Relaxed crystal structures

NaRuO4 (I41/a), relaxed in HSE06:
{"group": "I4_1/a", "origin": 2, "cell": {"a": 5.277, "c": 12.255}, "sites": [["Na", "4b", 0, 0.25, 0.625], ["Ru", "4a", 0, 0.25, 0.125], ["O", "16f", 0.1393, 0.0138, 0.1992]]}

K2NaRuO5 (P31), relaxed in r2SCAN:
{"group": "P3_1", "cell": {"a": 5.885, "c": 14.087}, "sites": [["Ru", "3a", 0.2999, 0.9762, 0.3333], ["Na", "3a", 0.3028, 0.9429, 0.8121], ["K", "3a", 0.3624, 0.0347, 0.5739], ["K", "3a", 0.3133, 0.9761, 0.0714], ["O", "3a", 0.4982, 0.2969, 0.3925], ["O", "3a", 0.1965, 0.7085, 0.2452], ["O", "3a", 0.5703, 0.9218, 0.359], ["O", "3a", 0.2334, 0.1524, 0.2422], ["O", "3a", 0.0461, 0.8242, 0.4147]]}

Tl3HgRu4O14 (R-3m), relaxed in r2SCAN:
{"group": "R-3m", "cell": {"a": 7.271, "c": 17.528}, "sites": [["Tl", "9e", 0.5, 0, 0], ["Hg", "3b", 0, 0, 0.5], ["Ru", "3a", 0, 0, 0], ["Ru", "9d", 0.5, 0, 0.5], ["O", "18h", 0.8672, 0.1328, 0.0579], ["O", "18h", 0.128, 0.872, 0.1917], ["O", "6c", 0, 0, 0.3778]]}

Tl7HgRu8O28 (R-3m), relaxed in r2SCAN:
{"group": "R-3m", "cell": {"a": 7.252, "c": 35.193}, "sites": [["Hg", "3a", 0, 0, 0], ["Tl", "3b", 0, 0, 0.5], ["Tl", "18h", 0.4999, 0.5001, 0.2511], ["Ru", "6c", 0, 0, 0.2499], ["Ru", "9e", 0.5, 0, 0], ["Ru", "9d", 0.5, 0, 0.5], ["O", "18h", 0.1327, 0.8673, 0.2791], ["O", "18h", 0.1334, 0.8666, 0.7791], ["O", "18h", 0.8714, 0.1286, 0.3465], ["O", "18h", 0.8676, 0.1324, 0.8457], ["O", "6c", 0, 0, 0.0611], ["O", "6c", 0, 0, 0.4385]]}

Tl4MnRu3O14 (R-3m), relaxed in r2SCAN:
{"group": "R-3m", "cell": {"a": 7.194, "c": 17.483}, "sites": [["Tl", "9e", 0.5, 0, 0], ["Tl", "3b", 0, 0, 0.5], ["Mn", "3a", 0, 0, 0], ["Ru", "9d", 0.5, 0, 0.5], ["O", "18h", 0.8706, 0.1294, 0.059], ["O", "18h", 0.1346, 0.8654, 0.1947], ["O", "6c", 0, 0, 0.3709]]}

Tl4TiRu3O14 (R-3m), relaxed in r2SCAN:
{"group": "R-3m", "cell": {"a": 7.236, "c": 17.734}, "sites": [["Tl", "9e", 0.5, 0, 0], ["Tl", "3b", 0, 0, 0.5], ["Ti", "3a", 0, 0, 0], ["Ru", "9d", 0.5, 0, 0.5], ["O", "18h", 0.8706, 0.1294, 0.0614], ["O", "18h", 0.1342, 0.8658, 0.1927], ["O", "6c", 0, 0, 0.3663]]}

Tl3PbRu4O14 (R-3m), relaxed in r2SCAN:
{"group": "R-3m", "cell": {"a": 7.254, "c": 17.818}, "sites": [["Tl", "9e", 0.5, 0, 0], ["Pb", "3b", 0, 0, 0.5], ["Ru", "3a", 0, 0, 0], ["Ru", "9d", 0.5, 0, 0.5], ["O", "18h", 0.8689, 0.1311, 0.0593], ["O", "18h", 0.1315, 0.8685, 0.1923], ["O", "6c", 0, 0, 0.3647]]}

Tl4RhRu3O14 (R-3m), relaxed in r2SCAN:
{"group": "R-3m", "cell": {"a": 7.226, "c": 17.628}, "sites": [["Tl", "9e", 0.5, 0, 0], ["Tl", "3b", 0, 0, 0.5], ["Rh", "3a", 0, 0, 0], ["Ru", "9d", 0.5, 0, 0.5], ["O", "18h", 0.8616, 0.1384, 0.057], ["O", "18h", 0.1321, 0.8679, 0.1884], ["O", "6c", 0, 0, 0.38]]}

Tl4RhRu3O14 (Pmna), relaxed in r2SCAN:
{"group": "Pmna", "cell": {"a": 7.215, "b": 7.214, "c": 10.211}, "sites": [["Rh", "2a", 0, 0, 0], ["Ru", "2d", 0, 0.5, 0], ["Ru", "4g", 0.25, 0.2456, 0.25], ["Tl", "2b", 0.5, 0, 0], ["Tl", "2c", 0.5, 0.5, 0], ["Tl", "4g", 0.25, 0.7579, 0.25], ["O", "4h", 0, 0.2523, 0.9183], ["O", "4h", 0, 0.2458, 0.319], ["O", "4h", 0, 0.2598, 0.6207], ["O", "8i", 0.2069, 0.0462, 0.1244], ["O", "8i", 0.2001, 0.4432, 0.1231]]}

Tl4RhRu3O14 (Pmma), relaxed in r2SCAN:
{"group": "Pmma", "cell": {"a": 7.201, "b": 7.231, "c": 10.218}, "sites": [["Rh", "2a", 0, 0, 0], ["Ru", "2d", 0, 0.5, 0.5], ["Ru", "4k", 0.25, 0.2502, 0.2481], ["Tl", "2c", 0, 0, 0.5], ["Tl", "2b", 0, 0.5, 0], ["Tl", "4k", 0.25, 0.2413, 0.7585], ["O", "2e", 0.25, 0, 0.9154], ["O", "2e", 0.25, 0, 0.3179], ["O", "2e", 0.25, 0, 0.6189], ["O", "2f", 0.25, 0.5, 0.5699], ["O", "2f", 0.25, 0.5, 0.179], ["O", "2f", 0.25, 0.5, 0.873], ["O", "8l", 0.051, 0.2062, 0.1236], ["O", "8l", 0.5496, 0.7009, 0.6248]]}
